Relaxed structures: Cmcm YGe3(010) on Pm-3m TiRu(110)

5 cells of YGe3(010) on 6 of TiRu(110), with [10-2] along [1-10]; the film is strained by +3.7% and −1.1% in the plane and −0.6% along its normal. The learned potential PET-MAD placed the film on the substrate, for up to three pairs of terminations. DFT then relaxed up to 6 Å on each side of the interface, with the rest of the substrate held and the rest of the film rigid, and the same atoms of each slab alone.

The interface (60 Ge, 36 Ru, 36 Ti and 20 Y atoms), relaxed in r2SCAN+rVV10:
152
Lattice="0 8.6652 0 -9.1908 0 0 0 0 46.08" pbc="T T F"
Ti -9.185 2.167 7.039
Ti -6.122 2.167 7.039
Ti -3.058 2.167 7.039
Ti -9.185 6.499 7.039
Ti -6.122 6.499 7.039
Ti -3.058 6.499 7.039
Ru -7.65 4.33 7.206
Ru -4.587 4.33 7.206
Ru -1.523 4.33 7.206
Ru -7.65 8.662 7.206
Ru -4.587 8.662 7.206
Ru -1.523 8.662 7.206
Ti -9.187 -0.001 9.167
Ti -6.123 -0.001 9.167
Ti -3.059 -0.001 9.167
Ru -7.656 2.165 9.234
Ru -4.593 2.165 9.234
Ru -1.529 2.165 9.234
Ti -9.187 4.332 9.167
Ti -6.123 4.332 9.167
Ti -3.059 4.332 9.167
Ru -7.656 6.498 9.234
Ru -4.593 6.498 9.234
Ru -1.529 6.498 9.234
Ru -7.658 0 11.404
Ru -4.594 0 11.404
Ru -1.531 0 11.404
Ti -6.129 2.166 11.379
Ti -3.065 2.166 11.379
Ti -0.002 2.166 11.379
Ru -7.658 4.332 11.404
Ru -4.594 4.332 11.404
Ru -1.531 4.332 11.404
Ti -6.129 6.498 11.379
Ti -3.065 6.498 11.379
Ti -0.002 6.498 11.379
Ti -3.062 0.005 13.544
Ru -7.658 2.162 13.538
Ru -4.596 2.166 13.537
Ru -1.534 2.168 13.547
Ti -6.128 4.329 13.538
Ti -3.066 4.339 13.548
Ti -0.003 4.334 13.546
Ru -4.593 6.5 13.545
Ru -1.527 6.511 13.55
Ti -9.187 8.662 13.544
Ti -6.124 8.659 13.544
Ru -7.662 6.489 13.55
Ru -1.516 0.005 15.725
Ti -6.119 2.151 15.695
Ti -3.076 2.183 15.706
Ti -0.002 2.16 15.691
Ru -7.677 4.318 15.71
Ru -4.624 4.343 15.696
Ru -1.55 4.37 15.706
Ti -9.184 6.499 15.73
Ti -6.142 6.491 15.697
Ti -3.042 6.514 15.704
Ru -7.638 8.636 15.699
Ru -4.564 8.661 15.702
Ru -7.629 2.072 17.775
Ru -4.586 2.161 17.8
Ru -1.571 2.286 17.776
Ti -0.015 4.244 17.837
Ru -4.608 6.5 17.818
Ti -2.993 0.035 17.912
Ti -9.17 0.076 17.857
Ti -6.202 4.291 17.892
Ti -3.2 4.369 17.863
Ru -7.648 6.484 17.875
Ti -6.016 8.646 17.858
Ru -1.484 6.513 17.951
Ge -5.951 6.242 19.942
Ge -3.227 6.795 19.914
Ge -7.448 0.205 19.978
Ge -1.831 4.234 19.982
Ge -4.306 0.875 20.062
Ge -1.593 1.462 20.063
Ge -7.479 2.985 20.074
Ge -4.907 3.462 20.06
Ge -8.591 5.365 20.094
Ge -0.601 7.751 20.187
Y -0.373 3.431 22.344
Y -4.06 5.17 22.307
Y -5.97 1.683 22.373
Y -7.799 6.922 22.405
Y -2.376 8.592 22.388
Ge -8.755 0.834 23.311
Ge -3.185 2.568 23.306
Ge -6.837 4.299 23.305
Ge -1.349 6.014 23.3
Ge -5.061 7.753 23.309
Ge -4.119 0.83 24.895
Ge -7.795 2.563 24.895
Ge -2.281 4.296 24.895
Ge -5.957 6.029 24.895
Ge -0.443 7.762 24.895
Y -1.362 1.695 25.84
Y -5.038 3.428 25.84
Y -8.715 5.161 25.84
Y -3.2 6.894 25.84
Y -6.876 8.627 25.84
Ge -8.715 0.831 28.064
Ge -5.96 1.696 28.117
Ge -3.201 2.564 28.064
Ge -0.445 3.429 28.117
Ge -6.877 4.297 28.064
Ge -4.122 5.162 28.117
Ge -1.362 6.03 28.064
Ge -7.798 6.895 28.117
Ge -5.039 7.763 28.064
Ge -2.284 8.628 28.117
Ge -8.709 0.826 30.532
Ge -3.195 2.559 30.532
Ge -6.871 4.292 30.532
Ge -1.356 6.025 30.532
Ge -5.033 7.758 30.532
Ge -5.955 1.695 30.584
Ge -0.44 3.428 30.584
Ge -4.117 5.161 30.584
Ge -7.793 6.894 30.584
Ge -2.279 8.627 30.584
Y -4.119 0.828 32.808
Y -7.795 2.561 32.808
Y -2.281 4.294 32.808
Y -5.957 6.027 32.808
Y -0.443 7.76 32.808
Ge -1.359 1.696 33.751
Ge -5.036 3.429 33.751
Ge -8.712 5.162 33.751
Ge -3.197 6.895 33.751
Ge -6.874 8.628 33.751
Ge -5.922 1.676 35.283
Ge -0.407 3.409 35.283
Ge -4.084 5.142 35.283
Ge -7.76 6.875 35.283
Ge -2.246 8.608 35.283
Y -8.731 0.826 36.368
Y -3.216 2.559 36.368
Y -6.893 4.292 36.368
Y -1.378 6.025 36.368
Y -5.055 7.758 36.368
Ge -2.522 0.043 37.762
Ge -6.198 1.776 37.762
Ge -0.684 3.509 37.762
Ge -4.36 5.242 37.762
Ge -8.037 6.975 37.762
Ge -1.131 1.533 39.08
Ge -4.808 3.266 39.08
Ge -8.484 5 39.08
Ge -2.969 6.732 39.08
Ge -6.646 8.466 39.08

The strained slab of Cmcm YGe3(010) alone (60 Ge and 20 Y atoms), relaxed in r2SCAN+rVV10:
80
Lattice="0 8.6652 0 -9.1908 0 0 0 0 33.6" pbc="T T F"
Ge -1.685 1.039 7.049
Ge -5.049 3.438 7.003
Ge -8.412 5.838 7.05
Ge -2.947 7.399 7.07
Ge -7.15 8.144 7.068
Ge -3.217 2.573 8.347
Ge -6.886 4.294 8.345
Ge -8.712 0.94 8.358
Ge -1.388 5.929 8.354
Ge -5.05 7.762 8.398
Y -6.002 1.689 9.709
Y -0.452 3.438 9.74
Y -4.094 5.184 9.709
Y -7.794 6.907 9.898
Y -2.299 8.633 9.899
Ge -8.772 0.836 10.86
Ge -3.257 2.577 10.854
Ge -6.836 4.299 10.853
Ge -1.32 6.04 10.859
Ge -5.045 7.771 10.867
Ge -4.123 0.837 12.392
Ge -7.8 2.57 12.392
Ge -2.285 4.303 12.392
Ge -5.962 6.036 12.392
Ge -0.447 7.769 12.392
Y -1.367 1.702 13.337
Y -5.043 3.435 13.337
Y -8.719 5.168 13.337
Y -3.205 6.901 13.337
Y -6.881 8.634 13.337
Ge -8.72 0.838 15.562
Ge -5.964 1.703 15.615
Ge -3.205 2.571 15.562
Ge -0.45 3.436 15.615
Ge -6.881 4.304 15.562
Ge -4.126 5.169 15.615
Ge -1.367 6.037 15.562
Ge -7.803 6.902 15.615
Ge -5.043 7.77 15.562
Ge -2.288 8.635 15.615
Ge -8.714 0.833 18.029
Ge -3.199 2.567 18.029
Ge -6.875 4.3 18.029
Ge -1.361 6.032 18.029
Ge -5.037 7.766 18.029
Ge -5.959 1.702 18.082
Ge -0.445 3.435 18.082
Ge -4.121 5.168 18.082
Ge -7.798 6.901 18.082
Ge -2.283 8.634 18.082
Y -4.124 0.835 20.306
Y -7.8 2.568 20.306
Y -2.285 4.301 20.306
Y -5.962 6.034 20.306
Y -0.447 7.767 20.306
Ge -1.364 1.703 21.248
Ge -5.04 3.436 21.248
Ge -8.717 5.169 21.248
Ge -3.202 6.902 21.248
Ge -6.878 8.635 21.248
Ge -5.927 1.683 22.78
Ge -0.412 3.416 22.78
Ge -4.088 5.149 22.78
Ge -7.765 6.882 22.78
Ge -2.25 8.615 22.78
Y -8.736 0.833 23.866
Y -3.221 2.566 23.866
Y -6.897 4.299 23.866
Y -1.383 6.032 23.866
Y -5.059 7.765 23.866
Ge -2.527 0.05 25.26
Ge -6.203 1.784 25.26
Ge -0.689 3.517 25.26
Ge -4.365 5.25 25.26
Ge -8.041 6.983 25.26
Ge -1.136 1.541 26.577
Ge -4.812 3.274 26.577
Ge -8.488 5.007 26.577
Ge -2.974 6.74 26.577
Ge -6.65 8.473 26.577

The interface (60 Ge, 36 Ru, 36 Ti and 20 Y atoms), relaxed in r2SCAN+rVV10:
152
Lattice="0 8.6652 0 -9.1908 0 0 0 0 44.8" pbc="T T F"
Ti -9.185 2.167 6.804
Ti -6.122 2.167 6.804
Ti -3.058 2.167 6.804
Ti -9.185 6.499 6.804
Ti -6.122 6.499 6.804
Ti -3.058 6.499 6.804
Ru -7.65 4.33 6.971
Ru -4.587 4.33 6.971
Ru -1.523 4.33 6.971
Ru -7.65 8.662 6.971
Ru -4.587 8.662 6.971
Ru -1.523 8.662 6.971
Ti -9.187 -0.001 8.932
Ti -6.123 -0.001 8.932
Ti -3.059 -0.001 8.932
Ti -9.187 4.332 8.932
Ti -6.123 4.332 8.932
Ti -3.059 4.332 8.932
Ru -7.656 2.165 8.999
Ru -4.593 2.165 8.999
Ru -1.529 2.165 8.999
Ru -7.656 6.498 8.999
Ru -4.593 6.498 8.999
Ru -1.529 6.498 8.999
Ti -6.129 2.166 11.144
Ti -3.065 2.166 11.144
Ti -0.002 2.166 11.144
Ti -6.129 6.498 11.144
Ti -3.065 6.498 11.144
Ti -0.002 6.498 11.144
Ru -7.658 0 11.169
Ru -4.594 0 11.169
Ru -1.531 0 11.169
Ru -7.658 4.332 11.169
Ru -4.594 4.332 11.169
Ru -1.531 4.332 11.169
Ti -0.001 0 13.302
Ru -7.659 2.164 13.31
Ru -4.596 2.167 13.313
Ru -1.534 2.163 13.303
Ti -6.131 4.335 13.312
Ti -3.063 4.329 13.305
Ti 0.001 4.338 13.31
Ru -7.653 6.51 13.316
Ru -4.602 6.487 13.317
Ru -1.533 6.498 13.311
Ti -6.123 8.664 13.314
Ti -3.065 8.659 13.312
Ti -0.003 2.175 15.444
Ru -7.643 0.004 15.492
Ti -6.124 2.17 15.459
Ti -3.06 2.152 15.452
Ru -4.612 4.328 15.498
Ru -1.562 4.338 15.456
Ru -7.675 4.36 15.464
Ti -9.172 6.508 15.452
Ti -6.132 6.498 15.493
Ti -3.087 6.487 15.451
Ru -4.581 8.636 15.469
Ru -1.502 8.652 15.463
Ti -9.111 0.03 17.646
Ti -6.103 0.1 17.612
Ru -4.55 2.047 17.571
Ru -1.528 2.165 17.552
Ru -7.689 2.278 17.559
Ti -6.154 4.234 17.622
Ti -0.111 4.341 17.603
Ru -1.542 6.479 17.581
Ti -2.945 8.643 17.615
Ti -3.136 4.307 17.651
Ru -7.669 6.476 17.698
Ru -4.615 6.52 17.71
Ge -2.935 6.357 19.618
Ge -0.148 6.735 19.623
Ge -4.318 0.225 19.718
Ge -1.299 0.781 19.735
Ge -1.692 3.54 19.727
Ge -7.925 4.151 19.705
Ge -7.862 1.267 19.772
Ge -4.323 3.072 19.778
Ge -6.677 7.687 19.835
Ge -5.535 5.262 19.858
Ge -7.375 1.845 22.12
Ge -4.952 2.71 22.127
Ge -3.055 6.221 22.108
Ge -0.107 6.916 22.125
Ge -3.84 0.129 22.181
Ge -1.418 0.979 22.157
Ge -1.745 3.642 22.167
Ge -8.447 4.382 22.152
Ge -5.505 5.372 22.284
Ge -6.845 7.817 22.251
Y -5.608 0.804 24.389
Y -0.093 2.537 24.389
Y -3.769 4.27 24.389
Y -7.446 6.003 24.389
Y -1.931 7.736 24.389
Ge -2.848 1.672 25.331
Ge -6.524 3.405 25.331
Ge -1.01 5.138 25.331
Ge -4.686 6.871 25.331
Ge -8.362 8.604 25.331
Ge -7.446 1.673 26.93
Ge -1.931 3.406 26.93
Ge -5.607 5.139 26.93
Ge -0.093 6.872 26.93
Ge -3.769 8.605 26.93
Y -1.012 0.805 27.875
Y -4.689 2.538 27.875
Y -8.365 4.271 27.875
Y -2.851 6.004 27.875
Y -6.527 7.737 27.875
Ge -2.851 1.674 30.1
Ge -6.527 3.407 30.1
Ge -1.013 5.14 30.1
Ge -4.689 6.873 30.1
Ge -8.366 8.606 30.1
Ge -5.61 0.806 30.153
Ge -0.096 2.539 30.153
Ge -3.772 4.272 30.153
Ge -7.448 6.005 30.153
Ge -1.934 7.738 30.153
Ge -5.605 0.805 32.62
Ge -2.845 1.669 32.567
Ge -0.091 2.538 32.62
Ge -6.521 3.402 32.567
Ge -3.767 4.271 32.62
Ge -1.007 5.136 32.567
Ge -7.444 6.004 32.62
Ge -4.683 6.869 32.567
Ge -1.929 7.737 32.62
Ge -8.36 8.602 32.567
Y -7.446 1.671 34.812
Y -1.931 3.404 34.812
Y -5.608 5.137 34.812
Y -0.093 6.87 34.812
Y -3.77 8.603 34.812
Ge -1.01 0.809 35.788
Ge -4.686 2.542 35.788
Ge -8.362 4.275 35.788
Ge -2.848 6.008 35.788
Ge -6.524 7.741 35.788
Ge -5.608 0.806 37.51
Ge -0.094 2.539 37.51
Ge -3.77 4.272 37.51
Ge -7.447 6.005 37.51
Ge -1.932 7.738 37.51
Y -2.85 1.673 37.986
Y -6.527 3.406 37.986
Y -1.012 5.139 37.986
Y -4.688 6.872 37.986
Y -8.365 8.605 37.986

The strained slab of Cmcm YGe3(010) alone (60 Ge and 20 Y atoms), relaxed in r2SCAN+rVV10:
80
Lattice="0 8.6652 0 -9.1908 0 0 0 0 32" pbc="T T F"
Ge -0.987 0.777 6.812
Ge -4.637 2.522 6.81
Ge -8.319 4.25 6.813
Ge -2.824 5.974 6.811
Ge -6.5 7.711 6.809
Ge -7.469 1.618 6.851
Ge -1.932 3.355 6.853
Ge -5.612 5.091 6.852
Ge -0.094 6.827 6.851
Ge -3.77 8.562 6.85
Ge -1.02 0.765 9.278
Ge -7.437 1.629 9.336
Ge -4.696 2.499 9.276
Ge -1.915 3.366 9.338
Ge -8.367 4.232 9.28
Ge -5.6 5.095 9.339
Ge -2.857 5.963 9.278
Ge -0.087 6.829 9.336
Ge -6.528 7.697 9.276
Ge -3.761 8.563 9.338
Y -5.604 0.763 11.587
Y -0.089 2.496 11.587
Y -3.766 4.229 11.587
Y -7.442 5.962 11.587
Y -1.927 7.695 11.587
Ge -2.844 1.631 12.53
Ge -6.521 3.364 12.53
Ge -1.006 5.097 12.53
Ge -4.682 6.83 12.53
Ge -8.359 8.563 12.53
Ge -7.442 1.632 14.128
Ge -1.927 3.365 14.128
Ge -5.604 5.098 14.128
Ge -0.089 6.831 14.128
Ge -3.766 8.564 14.128
Y -1.009 0.764 15.074
Y -4.685 2.497 15.074
Y -8.361 4.23 15.074
Y -2.847 5.963 15.074
Y -6.523 7.696 15.074
Ge -2.847 1.633 17.298
Ge -6.524 3.366 17.298
Ge -1.009 5.099 17.298
Ge -4.685 6.832 17.298
Ge -8.362 8.565 17.298
Ge -5.607 0.765 17.351
Ge -0.092 2.498 17.351
Ge -3.768 4.231 17.351
Ge -7.445 5.964 17.351
Ge -1.93 7.697 17.351
Ge -5.601 0.764 19.818
Ge -2.841 1.628 19.766
Ge -0.087 2.497 19.818
Ge -6.518 3.361 19.766
Ge -3.763 4.23 19.818
Ge -1.003 5.095 19.766
Ge -7.44 5.963 19.818
Ge -4.679 6.827 19.766
Ge -1.925 7.696 19.818
Ge -8.356 8.561 19.766
Y -7.442 1.63 22.011
Y -1.928 3.363 22.011
Y -5.604 5.096 22.011
Y -0.089 6.829 22.011
Y -3.766 8.562 22.011
Ge -1.006 0.767 22.986
Ge -4.682 2.501 22.986
Ge -8.358 4.234 22.986
Ge -2.844 5.967 22.986
Ge -6.52 7.7 22.986
Ge -5.605 0.764 24.709
Ge -0.09 2.498 24.709
Ge -3.766 4.231 24.709
Ge -7.443 5.964 24.709
Ge -1.928 7.697 24.709
Y -2.846 1.632 25.184
Y -6.523 3.365 25.184
Y -1.008 5.098 25.184
Y -4.685 6.831 25.184
Y -8.361 8.564 25.184

The interface (60 Ge, 36 Ru, 36 Ti and 20 Y atoms), relaxed in r2SCAN+rVV10:
152
Lattice="0 8.6652 0 -9.1908 0 0 0 0 46.08" pbc="T T F"
Ti -9.185 2.167 7.111
Ti -6.122 2.167 7.111
Ti -3.058 2.167 7.111
Ti -9.185 6.499 7.111
Ti -6.122 6.499 7.111
Ti -3.058 6.499 7.111
Ru -7.65 4.33 7.278
Ru -4.587 4.33 7.278
Ru -1.523 4.33 7.278
Ru -7.65 8.662 7.278
Ru -4.587 8.662 7.278
Ru -1.523 8.662 7.278
Ti -9.187 -0.001 9.24
Ti -6.123 -0.001 9.24
Ti -3.059 -0.001 9.24
Ti -9.187 4.332 9.24
Ti -6.123 4.332 9.24
Ti -3.059 4.332 9.24
Ru -7.656 2.165 9.306
Ru -4.593 2.165 9.306
Ru -1.529 2.165 9.306
Ru -7.656 6.498 9.306
Ru -4.593 6.498 9.306
Ru -1.529 6.498 9.306
Ru -7.658 0 11.477
Ru -4.594 0 11.477
Ru -1.531 0 11.477
Ti -6.129 2.166 11.451
Ti -3.065 2.166 11.451
Ti -0.002 2.166 11.451
Ru -7.658 4.332 11.477
Ru -4.594 4.332 11.477
Ru -1.531 4.332 11.477
Ti -6.129 6.498 11.451
Ti -3.065 6.498 11.451
Ti -0.002 6.498 11.451
Ti -9.188 0.006 13.612
Ti -6.126 0.001 13.605
Ti -3.07 0.013 13.617
Ru -7.659 2.166 13.606
Ru -4.592 2.164 13.623
Ru -1.537 2.168 13.622
Ti -6.13 4.325 13.614
Ti -3.058 4.319 13.617
Ti -0.001 4.331 13.603
Ru -7.659 6.498 13.596
Ru -4.597 6.502 13.619
Ru -1.532 6.495 13.617
Ti -3.065 6.499 15.745
Ru -4.599 0.014 15.796
Ru -1.53 0.004 15.765
Ti -6.111 2.116 15.802
Ti -3.063 2.166 15.84
Ti -0.017 2.217 15.796
Ru -7.66 4.34 15.752
Ru -4.599 4.326 15.769
Ru -1.53 4.321 15.792
Ti -9.168 6.467 15.78
Ti -6.152 6.527 15.785
Ru -7.658 8.656 15.751
Ru -7.662 2.165 17.748
Ti -9.144 0.051 17.814
Ti -6.177 4.273 17.831
Ru -4.618 6.504 17.829
Ru -1.511 6.495 17.826
Ti -3.022 0.007 17.868
Ti -3.108 4.327 17.867
Ru -7.66 6.498 17.86
Ru -4.616 2.095 18.033
Ru -1.508 2.237 18.008
Ti -9.118 4.395 18.15
Ti -6.204 8.604 18.157
Ge -3.063 6.494 19.745
Y -7.673 2.168 20.447
Y -5.859 5.729 20.467
Y -0.281 7.29 20.472
Y -2.158 3.894 20.645
Y -3.961 0.423 20.654
Ge -4.963 3.061 21.089
Ge -1.173 1.274 21.189
Ge -8.621 4.742 21.252
Ge -6.708 8.268 21.26
Ge -4.049 4.756 22.763
Ge -2.091 8.237 22.802
Ge -5.825 1.345 22.853
Ge -0.297 3.019 22.883
Ge -7.665 6.504 22.86
Y -8.591 0.436 23.822
Y -3.066 2.173 23.833
Y -6.729 3.912 23.82
Y -1.257 5.641 23.82
Y -4.881 7.365 23.817
Ge -1.228 1.306 26.029
Ge -4.905 3.039 26.029
Ge -8.581 4.772 26.029
Ge -3.067 6.505 26.029
Ge -6.743 8.238 26.029
Ge -3.988 0.437 26.082
Ge -7.664 2.17 26.082
Ge -2.149 3.903 26.082
Ge -5.826 5.636 26.082
Ge -0.311 7.369 26.082
Ge -3.983 0.436 28.549
Ge -1.222 1.301 28.497
Ge -7.659 2.169 28.549
Ge -4.899 3.034 28.497
Ge -2.144 3.903 28.549
Ge -8.575 4.767 28.497
Ge -5.821 5.636 28.549
Ge -3.061 6.5 28.497
Ge -0.306 7.369 28.549
Ge -6.737 8.233 28.497
Y -5.823 1.302 30.773
Y -0.309 3.035 30.773
Y -3.985 4.768 30.773
Y -7.661 6.501 30.773
Y -2.147 8.234 30.773
Ge -8.578 0.437 31.716
Ge -3.063 2.17 31.716
Ge -6.74 3.903 31.716
Ge -1.225 5.636 31.716
Ge -4.902 7.369 31.716
Ge -3.985 0.438 33.315
Ge -7.661 2.171 33.315
Ge -2.147 3.904 33.315
Ge -5.823 5.637 33.315
Ge -0.308 7.37 33.315
Y -1.228 1.303 34.26
Y -4.904 3.036 34.26
Y -8.581 4.769 34.26
Y -3.066 6.502 34.26
Y -6.742 8.235 34.26
Ge -8.676 0.317 36.504
Ge -3.161 2.05 36.504
Ge -6.838 3.783 36.504
Ge -1.323 5.516 36.504
Ge -5 7.249 36.504
Ge -5.672 1.248 36.558
Ge -0.158 2.982 36.558
Ge -3.834 4.715 36.558
Ge -7.51 6.448 36.558
Ge -1.996 8.181 36.558
Ge -8.429 0.446 38.984
Ge -5.873 1.235 39.031
Ge -2.915 2.179 38.984
Ge -0.358 2.968 39.031
Ge -6.591 3.912 38.984
Ge -4.035 4.701 39.031
Ge -1.077 5.645 38.984
Ge -7.711 6.434 39.031
Ge -4.753 7.378 38.984
Ge -2.196 8.167 39.031

The strained slab of Cmcm YGe3(010) alone (60 Ge and 20 Y atoms), relaxed in r2SCAN+rVV10:
80
Lattice="0 8.6652 0 -9.1908 0 0 0 0 32" pbc="T T F"
Y -3.987 0.44 6.782
Y -7.663 2.172 6.782
Y -2.148 3.906 6.782
Y -5.825 5.639 6.782
Y -0.31 7.372 6.782
Ge -1.229 1.306 7.331
Ge -4.906 3.039 7.331
Ge -8.582 4.772 7.331
Ge -3.067 6.505 7.331
Ge -6.744 8.238 7.331
Ge -5.824 1.306 9.024
Ge -0.31 3.039 9.024
Ge -3.986 4.772 9.024
Ge -7.663 6.506 9.024
Ge -2.148 8.239 9.024
Y -8.582 0.44 9.996
Y -3.067 2.173 9.996
Y -6.744 3.906 9.996
Y -1.229 5.639 9.997
Y -4.905 7.372 9.997
Ge -3.989 0.439 12.235
Ge -1.229 1.307 12.182
Ge -7.665 2.172 12.235
Ge -4.906 3.04 12.182
Ge -2.15 3.905 12.235
Ge -8.582 4.773 12.182
Ge -5.827 5.638 12.235
Ge -3.067 6.506 12.182
Ge -0.312 7.371 12.235
Ge -6.744 8.239 12.182
Ge -1.223 1.303 14.65
Ge -4.9 3.036 14.65
Ge -8.576 4.769 14.65
Ge -3.061 6.502 14.65
Ge -6.738 8.235 14.65
Ge -3.984 0.438 14.702
Ge -7.66 2.171 14.702
Ge -2.145 3.904 14.702
Ge -5.822 5.637 14.702
Ge -0.307 7.37 14.702
Y -5.824 1.304 16.926
Y -0.31 3.037 16.926
Y -3.986 4.77 16.926
Y -7.662 6.503 16.926
Y -2.148 8.236 16.926
Ge -8.579 0.439 17.869
Ge -3.064 2.172 17.869
Ge -6.741 3.905 17.869
Ge -1.226 5.638 17.869
Ge -4.902 7.371 17.869
Ge -3.986 0.44 19.468
Ge -7.662 2.173 19.468
Ge -2.148 3.906 19.468
Ge -5.824 5.639 19.468
Ge -0.309 7.372 19.468
Y -1.229 1.305 20.413
Y -4.905 3.038 20.413
Y -8.582 4.771 20.413
Y -3.067 6.504 20.413
Y -6.743 8.237 20.413
Ge -8.677 0.318 22.657
Ge -5.673 1.25 22.711
Ge -3.162 2.051 22.657
Ge -0.159 2.983 22.711
Ge -6.839 3.785 22.657
Ge -3.835 4.716 22.711
Ge -1.324 5.518 22.657
Ge -7.511 6.449 22.711
Ge -5 7.25 22.657
Ge -1.997 8.182 22.711
Ge -8.43 0.448 25.137
Ge -2.916 2.181 25.137
Ge -6.592 3.914 25.137
Ge -1.078 5.647 25.137
Ge -4.754 7.38 25.137
Ge -5.874 1.236 25.183
Ge -0.359 2.97 25.183
Ge -4.035 4.702 25.183
Ge -7.712 6.436 25.183
Ge -2.197 8.169 25.183
